Relaxed structures: Pnma Li3PO4(100) on 4H SiC(10-10)

2 cells of Li3PO4(100) on 2 of SiC(10-10), with [010] along [1-210]; the film is strained by +3.2% and +1.4% in the plane and −1.5% along its normal. The learned potential PET-MAD placed the film on the substrate, for up to three pairs of terminations. DFT then relaxed up to 6 Å on each side of the interface, with the rest of the substrate held and the rest of the film rigid, and the same atoms of each slab alone.

The interface (56 C, 48 Li, 64 O, 16 P and 56 Si atoms), relaxed in r2SCAN+rVV10:
240
Lattice="6.1479 0 0 0 10.0628 0 0 0 51.2" pbc="T T F"
C 1.536 0.694 6.578
C 4.61 0.694 6.578
Si 1.536 2.399 6.639
Si 4.61 2.399 6.639
C 3.072 3.258 7.197
C 6.146 3.258 7.197
Si 3.072 9.985 7.187
Si 6.146 9.985 7.187
C 3.071 8.194 7.424
C 6.146 8.194 7.424
Si 3.072 5.066 7.493
Si 6.146 5.066 7.493
C 1.536 5.689 8.23
C 4.61 5.689 8.23
Si 1.535 7.62 8.159
Si 4.609 7.62 8.159
C 3.073 0.627 9.104
C 6.147 0.627 9.104
Si 0 2.467 9.139
Si 3.074 2.467 9.139
Si 1.536 0.002 9.975
Si 4.61 0.002 9.975
C 1.536 3.169 9.963
C 4.61 3.169 9.963
Si 1.537 5.047 10.035
Si 4.611 5.047 10.035
C 1.536 8.179 10.012
C 4.61 8.179 10.012
C 3.073 5.664 10.88
C 6.147 5.664 10.88
Si 0 7.579 10.873
Si 3.074 7.579 10.873
C 1.537 0.625 11.769
C 4.611 0.625 11.769
Si 1.537 2.516 11.769
Si 4.611 2.516 11.769
Si 0 0.001 12.657
Si 3.074 0.001 12.657
C 0 3.147 12.657
C 3.074 3.147 12.657
Si 0 5.033 12.657
Si 3.074 5.033 12.657
C 0 8.178 12.657
C 3.074 8.178 12.657
C 1.537 5.656 13.544
C 4.611 5.656 13.544
Si 1.537 7.548 13.544
Si 4.611 7.548 13.544
C 0 0.625 14.431
C 3.074 0.625 14.431
Si 0 2.516 14.431
Si 3.074 2.516 14.431
Si 1.537 0.001 15.319
Si 4.611 0.001 15.319
C 1.537 3.147 15.319
C 4.611 3.147 15.319
Si 1.537 5.033 15.319
Si 4.611 5.033 15.319
C 1.537 8.178 15.319
C 4.611 8.178 15.319
C 0 5.656 16.206
C 3.074 5.656 16.206
Si 0 7.548 16.206
Si 3.074 7.548 16.206
C 1.537 0.625 17.093
C 4.611 0.625 17.093
Si 1.537 2.516 17.093
Si 4.611 2.516 17.093
Si 0 0.001 17.981
Si 3.074 0.001 17.981
C 0 3.147 17.981
C 3.074 3.147 17.981
Si 0 5.033 17.981
Si 3.074 5.033 17.981
C 0 8.178 17.981
C 3.074 8.178 17.981
C 1.537 5.656 18.868
C 4.611 5.656 18.868
Si 1.537 7.548 18.868
Si 4.611 7.548 18.868
C 0.001 0.627 19.75
C 3.074 0.622 19.758
Si -0.001 2.532 19.763
Si 3.075 2.53 19.763
C 1.536 3.141 20.635
C 4.612 3.142 20.635
Si 1.531 10.049 20.603
Si 4.617 10.051 20.602
Si 1.538 5.031 20.657
Si 4.61 5.032 20.657
C 1.533 8.174 20.677
C 4.615 8.176 20.676
C 0 5.646 21.535
C 3.073 5.64 21.537
Si 3.075 7.512 21.542
Si -0.001 7.517 21.569
C 1.531 0.659 22.383
C 4.617 0.659 22.384
Si 1.54 2.556 22.471
Si 4.607 2.556 22.471
Si 3.074 0.032 23.133
Si 0 0.052 23.186
C 3.074 3.135 23.245
C 6.147 3.144 23.25
Si 0 5.03 23.396
Si 3.074 5.009 23.407
C 3.074 8.254 23.354
C 0 8.268 23.491
C 1.535 5.717 24.127
C 4.613 5.717 24.128
Si 1.577 7.484 24.175
Si 4.572 7.484 24.174
Li 1.557 1.159 25.948
Li 4.59 1.16 25.949
O 1.787 8.101 25.866
O 4.36 8.101 25.865
Li 1.464 5.05 26.068
Li 4.683 5.049 26.068
O 1.78 2.968 26.401
O 4.368 2.968 26.403
P 3.074 8.587 26.643
O 3.074 0.055 26.663
Li 0.001 7.69 26.862
O 0 0.823 27.113
Li 0.001 2.865 27.08
P 3.073 3.4 27.109
O 3.073 4.939 27.115
O 0.001 5.746 27.202
O 3.073 7.996 28.047
P -0.001 0.249 28.544
Li 3.072 0.848 28.512
O 3.073 2.809 28.532
O 0 8.758 28.498
Li 3.072 5.995 28.566
P 0 5.365 28.7
O 0.001 3.819 28.826
O 1.257 0.732 29.309
O 4.888 0.73 29.306
O 1.258 5.955 29.384
O 4.887 5.953 29.38
Li 1.503 7.92 29.372
Li 4.645 7.917 29.368
Li 1.472 2.774 29.484
Li 4.676 2.77 29.478
Li 1.559 0.305 31.187
Li 4.585 0.313 31.183
O 1.808 3.345 31.248
O 4.342 3.326 31.244
Li 1.559 5.337 31.187
Li 4.585 5.345 31.183
O 1.808 8.376 31.248
O 4.342 8.358 31.244
O 3.074 1.264 31.95
P 3.074 2.814 31.966
O 3.074 6.295 31.95
P 3.074 7.845 31.966
Li 6.146 3.35 32.072
Li 6.146 8.382 32.072
O 6.145 0.355 32.313
O 6.145 5.386 32.313
O 3.07 3.338 33.414
O 3.07 8.369 33.414
Li 3.068 0.341 33.658
Li 3.068 5.372 33.658
P 6.141 0.876 33.763
O 6.143 2.426 33.781
P 6.141 5.908 33.763
O 6.143 7.458 33.781
O 1.258 0.344 34.481
O 4.873 0.364 34.484
Li 1.508 3.384 34.541
Li 4.632 3.378 34.546
O 1.258 5.375 34.481
O 4.873 5.396 34.484
Li 1.508 8.415 34.541
Li 4.632 8.409 34.546
Li 1.558 0.863 36.308
Li 4.582 0.868 36.312
Li 1.558 5.895 36.308
Li 4.582 5.899 36.312
O 1.801 2.878 36.37
O 4.335 2.862 36.374
O 1.801 7.91 36.37
O 4.335 7.893 36.374
P 3.068 3.392 37.092
O 3.068 4.942 37.074
P 3.068 8.424 37.092
O 3.068 9.973 37.074
Li 6.145 2.857 37.196
Li 6.145 7.889 37.196
O 6.144 0.82 37.438
O 6.144 5.852 37.438
O 3.073 2.869 38.54
O 3.073 7.901 38.54
Li 3.073 0.831 38.782
Li 3.073 5.863 38.782
P 6.147 0.298 38.887
O 0 3.779 38.905
P 6.147 5.329 38.887
O 0 8.811 38.905
O 1.266 0.812 39.608
O 4.88 0.829 39.604
O 1.266 5.843 39.608
O 4.88 5.86 39.604
Li 1.511 2.829 39.67
Li 4.635 2.819 39.668
Li 1.511 7.861 39.67
Li 4.635 7.851 39.668
Li 1.566 0.306 41.431
Li 4.586 0.31 41.429
Li 1.566 5.337 41.431
Li 4.586 5.342 41.429
O 1.81 3.342 41.493
O 4.335 3.345 41.491
O 1.81 8.373 41.493
O 4.335 8.376 41.491
O 3.075 1.259 42.165
P 3.074 2.803 42.202
Li 6.147 3.325 42.248
O 3.075 6.29 42.165
P 3.074 7.834 42.202
Li 6.147 8.357 42.248
O 0.001 0.384 42.506
O 0.001 5.416 42.506
O 3.073 3.285 43.673
O 3.073 8.316 43.673
Li 3.074 0.437 43.952
P 0.001 0.862 43.985
O 0 2.426 44.006
Li 3.074 5.468 43.952
P 0.001 5.894 43.985
O 0 7.458 44.006
Li 1.446 3.474 44.582
Li 4.699 3.474 44.581
Li 1.446 8.505 44.582
Li 4.699 8.505 44.581
O 1.272 0.334 44.668
O 4.877 0.334 44.667
O 1.272 5.365 44.668
O 4.877 5.366 44.667

The strained slab of Pnma Li3PO4(100) alone (48 Li, 64 O and 16 P atoms), relaxed in r2SCAN+rVV10:
128
Lattice="6.1479 0 0 0 10.0628 0 0 0 32" pbc="T T F"
Li 1.625 0.897 6.845
Li 4.52 0.897 6.846
O 1.803 2.789 6.759
O 4.346 2.789 6.759
Li 1.625 5.928 6.845
Li 4.52 5.929 6.846
O 1.803 7.82 6.759
O 4.346 7.82 6.759
P 3.074 3.316 7.442
O 3.074 4.88 7.421
P 3.074 8.348 7.442
O 3.074 9.912 7.421
Li 0 2.896 7.475
Li 0 7.928 7.475
O 6.147 0.705 7.754
O 6.147 5.737 7.754
O 3.075 2.839 8.921
O 3.075 7.87 8.921
P -0.001 0.224 9.226
Li 3.072 0.746 9.178
P -0.001 5.256 9.226
Li 3.072 5.777 9.178
O 0.001 3.712 9.263
O 0.001 8.743 9.263
O 1.26 0.767 9.936
O 4.883 0.763 9.933
O 1.26 5.798 9.936
O 4.883 5.794 9.933
Li 1.512 2.764 9.998
Li 4.639 2.759 9.995
Li 1.512 7.795 9.998
Li 4.639 7.79 9.995
Li 1.558 0.243 11.761
Li 4.584 0.251 11.757
O 1.807 3.283 11.822
O 4.341 3.264 11.818
Li 1.558 5.275 11.761
Li 4.584 5.282 11.757
O 1.807 8.314 11.822
O 4.341 8.296 11.818
O 3.073 1.202 12.524
P 3.074 2.752 12.54
O 3.073 6.233 12.524
P 3.074 7.783 12.54
Li 6.145 3.288 12.646
Li 6.145 8.319 12.646
O 6.144 0.293 12.887
O 6.144 5.324 12.887
O 3.07 3.276 13.988
O 3.07 8.307 13.988
Li 3.067 0.279 14.232
Li 3.067 5.31 14.232
P 6.14 0.814 14.336
P 6.14 5.846 14.336
O 6.142 2.364 14.354
O 6.142 7.396 14.354
O 1.257 0.281 15.054
O 4.872 0.302 15.057
Li 1.507 3.321 15.114
Li 4.631 3.316 15.12
O 1.257 5.313 15.054
O 4.872 5.333 15.057
Li 4.631 8.347 15.12
Li 1.507 8.353 15.114
Li 1.557 0.801 16.882
Li 4.581 0.805 16.886
O 1.801 2.816 16.944
O 4.334 2.8 16.947
Li 1.557 5.832 16.882
Li 4.581 5.837 16.886
O 1.801 7.847 16.944
O 4.334 7.831 16.947
O 3.067 4.88 17.647
O 3.067 9.911 17.647
P 3.067 3.33 17.665
P 3.067 8.361 17.665
Li 6.144 2.795 17.77
Li 6.144 7.827 17.77
O 6.143 0.758 18.011
O 6.143 5.79 18.011
O 3.072 2.807 19.114
O 3.072 7.838 19.114
Li 3.072 0.769 19.355
Li 3.072 5.801 19.355
P 6.146 0.236 19.46
O 6.147 3.717 19.479
P 6.146 5.267 19.46
O 6.147 8.749 19.479
O 1.265 0.75 20.182
O 4.879 0.766 20.177
Li 1.51 2.767 20.244
Li 4.634 2.757 20.242
O 1.265 5.781 20.182
O 4.879 5.798 20.177
Li 1.51 7.799 20.244
Li 4.634 7.788 20.242
Li 1.565 0.243 22.005
Li 4.585 0.248 22.002
Li 1.565 5.275 22.005
Li 4.585 5.28 22.002
O 1.809 3.28 22.067
O 4.334 3.283 22.065
O 1.809 8.311 22.067
O 4.334 8.314 22.065
O 3.075 1.197 22.739
O 3.075 6.228 22.739
P 3.073 2.74 22.775
Li 6.146 3.263 22.822
P 3.073 7.772 22.775
Li 6.146 8.294 22.822
O 0 0.322 23.079
O 0 5.354 23.079
O 3.072 3.223 24.246
O 3.072 8.254 24.246
Li 3.074 0.375 24.525
Li 3.074 5.406 24.525
P 0 0.8 24.558
O 6.147 2.364 24.579
P 0 5.831 24.558
O 6.147 7.396 24.579
O 1.271 0.272 25.241
O 4.876 0.272 25.241
Li 1.446 3.412 25.156
Li 4.699 3.411 25.155
O 1.271 5.303 25.241
O 4.876 5.303 25.241
Li 1.446 8.443 25.156
Li 4.699 8.443 25.155
